Relaxed structures: P21/m PbTi3O7(001) on Fm-3m CeO2(111)

1 cell of PbTi3O7(001) on 2 of CeO2(111), with [010] along [10-1]; the film is strained by +0.9% and +0.7% in the plane and −0.5% along its normal. The learned potential PET-MAD placed the film on the substrate, for up to three pairs of terminations. DFT then relaxed up to 6 Å on each side of the interface, with the rest of the substrate held and the rest of the film rigid, and the same atoms of each slab alone.

The interface (12 Ce, 52 O, 4 Pb and 12 Ti atoms), relaxed in r2SCAN+rVV10:
80
Lattice="3.8341 0 0 0 6.6408 0 0 0 51.84" pbc="T T F"
O 0.004 0.002 6.547
O 1.921 3.322 6.547
Ce 1.919 1.106 7.302
Ce 0.002 4.427 7.302
O 0.002 2.215 8.101
O 1.919 5.535 8.101
O 1.918 1.107 9.622
O 0.001 4.428 9.622
Ce 3.832 2.216 10.418
Ce 1.915 5.536 10.418
O 0 0 11.192
O 1.917 3.32 11.192
O 0 2.214 12.755
O 1.917 5.534 12.755
Ce 0 0 13.537
Ce 1.917 3.32 13.537
O 1.917 1.107 14.32
O 0 4.427 14.32
O 0 0 15.885
O 1.917 3.32 15.885
Ce 1.917 1.107 16.668
Ce 0 4.427 16.668
O 0 2.214 17.45
O 1.917 5.534 17.45
O 1.917 1.115 19.018
O 0 4.418 19.007
Ce 3.834 2.215 19.815
Ce 1.916 5.532 19.777
O 1.917 3.326 20.6
O 3.833 6.632 20.564
O 1.916 5.596 22.092
O 0 2.152 22.179
Ce 0 6.58 22.872
Ce 1.916 3.368 22.964
O 3.832 4.504 23.512
O 1.917 1.023 23.828
O 1.911 3.156 25.214
Ti 1.923 1.218 25.712
O 1.909 5.94 25.907
O 3.828 1.273 26.042
Ti 1.91 4.34 26.646
O 3.828 4.019 27.124
O 1.912 2.061 27.579
Ti 3.829 1.87 28.022
O 1.911 4.882 28.586
O 3.829 0.232 28.689
Ti 3.827 4.944 28.966
O 3.829 2.945 29.582
O 3.827 5.197 30.762
Pb 1.913 0.277 31.013
Ti 3.829 3.311 31.54
O 1.91 3.541 31.822
O 3.828 1.533 32.016
O 1.91 6.098 33.197
O 3.828 4.093 33.394
Ti 1.911 4.319 33.672
Pb 3.829 0.712 34.202
O 1.909 2.434 34.453
O 1.912 4.676 35.636
Ti 1.912 2.696 36.25
O 1.91 0.753 36.489
O 3.827 2.771 36.645
Ti 1.909 5.782 37.199
O 3.828 5.531 37.655
O 1.911 3.638 38.12
Ti 3.828 3.386 38.572
O 1.91 6.396 39.127
O 3.829 1.773 39.279
Ti 3.826 6.474 39.523
O 3.823 4.477 40.13
O 3.823 0.069 41.318
Pb 1.913 1.722 41.914
Ti 3.826 4.805 42.023
O 1.908 5.028 42.289
O 3.824 3.062 42.726
O 3.824 5.575 43.825
O 1.91 0.959 44.134
Ti 1.906 5.776 44.093
Pb 3.82 2.968 45.046
O 1.908 4.415 45.314

The strained slab of P21/m PbTi3O7(001) alone (28 O, 4 Pb and 12 Ti atoms), relaxed in r2SCAN+rVV10:
44
Lattice="3.8341 0 0 0 6.6408 0 0 0 33.6" pbc="T T F"
O 1.9 2.98 6.754
O 1.9 5.976 7.243
Ti 1.9 1.323 7.45
O 3.817 1.254 7.735
Ti 1.9 4.405 8.019
O 3.817 4.066 8.584
O 1.9 1.982 9.223
Ti 3.817 1.833 9.625
O 1.9 4.916 10.005
O 3.817 0.237 10.333
Ti 3.82 4.927 10.461
O 3.818 2.985 11.107
O 3.819 5.191 12.285
Pb 1.905 0.271 12.537
Ti 3.821 3.305 13.063
O 1.903 3.536 13.345
O 3.82 1.527 13.539
O 1.902 6.092 14.721
O 3.82 4.088 14.917
Ti 1.903 4.314 15.195
Pb 3.822 0.707 15.725
O 1.901 2.429 15.976
O 1.904 4.671 17.159
Ti 1.904 2.69 17.774
O 1.902 0.748 18.013
O 3.82 2.766 18.168
Ti 1.901 5.777 18.722
O 3.82 5.526 19.178
O 1.903 3.633 19.644
Ti 3.821 3.38 20.095
O 1.902 6.391 20.651
O 3.821 1.768 20.802
Ti 3.818 6.469 21.046
O 3.815 4.471 21.654
O 3.815 0.064 22.841
Pb 1.906 1.717 23.437
Ti 3.818 4.8 23.546
O 1.9 5.023 23.812
O 3.816 3.056 24.249
O 3.816 5.57 25.348
Ti 1.898 5.771 25.616
O 1.902 0.954 25.657
Pb 3.812 2.963 26.57
O 1.9 4.41 26.837

The interface (12 Ce, 52 O, 4 Pb and 12 Ti atoms), relaxed in r2SCAN+rVV10:
80
Lattice="3.8341 0 0 0 6.6408 0 0 0 51.84" pbc="T T F"
O 0.004 0.002 6.639
O 1.921 3.322 6.639
Ce 1.919 1.106 7.394
Ce 0.002 4.427 7.394
O 0.002 2.215 8.192
O 1.919 5.535 8.192
O 1.918 1.107 9.713
O 0.001 4.428 9.713
Ce 3.832 2.216 10.509
Ce 1.915 5.536 10.509
O 0 0 11.283
O 1.917 3.32 11.283
O 0 2.214 12.846
O 1.917 5.534 12.846
Ce 0 0 13.629
Ce 1.917 3.32 13.629
O 1.917 1.107 14.411
O 0 4.427 14.411
O 0 0 15.976
O 1.917 3.32 15.976
Ce 1.917 1.107 16.759
Ce 0 4.427 16.759
O 0 2.214 17.542
O 1.917 5.534 17.542
O 1.917 1.129 19.108
O 0 4.405 19.098
Ce 0 2.22 19.894
Ce 1.918 5.529 19.88
O 3.834 6.624 20.615
O 1.918 3.33 20.718
O 1.917 5.708 22.198
O 0 2.068 22.276
Ce 3.834 6.621 22.933
Ce 1.918 3.295 23.103
O 0 4.43 23.413
O 1.917 1.021 24.198
O 1.917 3.465 25.296
Pb 0.002 5.023 25.912
Ti 1.917 1.558 26.098
O 0 1.806 26.434
O 1.917 6.451 26.747
O 1.918 2.322 28.027
O 0 4.295 28.013
Ti 0.004 2.451 28.338
Pb 1.919 5.556 28.927
O 0 0.622 29.126
O 0 2.84 30.331
Ti 0.001 0.884 30.931
O 3.833 5.582 31.169
O 1.917 0.96 31.325
Ti 3.832 3.97 31.879
O 1.917 3.719 32.335
O 0 1.827 32.8
Ti 1.918 1.574 33.252
O 3.834 4.585 33.807
O 1.918 6.603 33.959
Ti 1.915 4.662 34.203
O 1.916 2.679 34.818
O 1.916 4.923 36.001
Pb 0.002 0.003 36.253
Ti 1.918 3.037 36.779
O 0 3.267 37.061
O 1.917 1.259 37.255
O 3.834 5.824 38.436
O 1.917 3.819 38.633
Ti 0.001 4.045 38.911
Pb 1.919 0.438 39.441
O 3.832 2.16 39.692
O 3.833 4.36 40.861
Ti 3.834 2.406 41.515
O 3.834 0.465 41.629
O 1.917 2.421 41.965
Ti 3.833 5.508 42.337
O 1.917 5.358 42.731
O 3.833 3.272 43.397
Ti 1.92 2.949 43.956
O 3.834 6.105 44.217
Ti 1.914 6.04 44.5
O 1.917 1.37 44.736
O 1.916 4.39 45.213

The strained slab of P21/m PbTi3O7(001) alone (28 O, 4 Pb and 12 Ti atoms), relaxed in r2SCAN+rVV10:
44
Lattice="3.8341 0 0 0 6.6408 0 0 0 33.6" pbc="T T F"
O 1.926 2.958 6.774
Pb 0.009 4.391 7.027
O 1.925 6.387 7.949
Ti 1.926 1.571 7.983
O 0.009 1.78 8.237
O 0.009 4.281 9.346
O 1.926 2.312 9.78
Ti 0.007 2.538 10.048
Pb 1.925 5.631 10.17
O 0.011 0.637 10.751
O 0.011 2.869 11.941
Ti 0.013 0.875 12.554
O 0.011 5.573 12.793
O 1.928 0.95 12.948
Ti 0.01 3.961 13.502
O 1.929 3.71 13.958
O 0.012 1.817 14.424
Ti 1.929 1.565 14.875
O 0.011 4.575 15.431
O 1.93 6.593 15.582
Ti 1.927 4.653 15.826
O 1.928 2.669 16.442
O 1.928 4.913 17.624
Pb 0.014 6.634 17.876
Ti 1.929 3.027 18.402
O 0.011 3.258 18.684
O 1.929 1.249 18.878
O 0.011 5.814 20.06
O 1.928 3.81 20.256
Ti 0.012 4.036 20.535
Pb 1.931 0.429 21.064
O 0.01 2.151 21.315
O 0.011 4.351 22.484
Ti 0.011 2.397 23.139
O 0.011 0.456 23.252
O 1.929 2.412 23.588
Ti 0.011 5.498 23.96
O 1.929 5.348 24.355
O 0.011 3.262 25.02
Ti 1.931 2.939 25.579
O 0.011 6.095 25.84
Ti 1.926 6.031 26.123
O 1.929 1.361 26.36
O 1.928 4.38 26.836
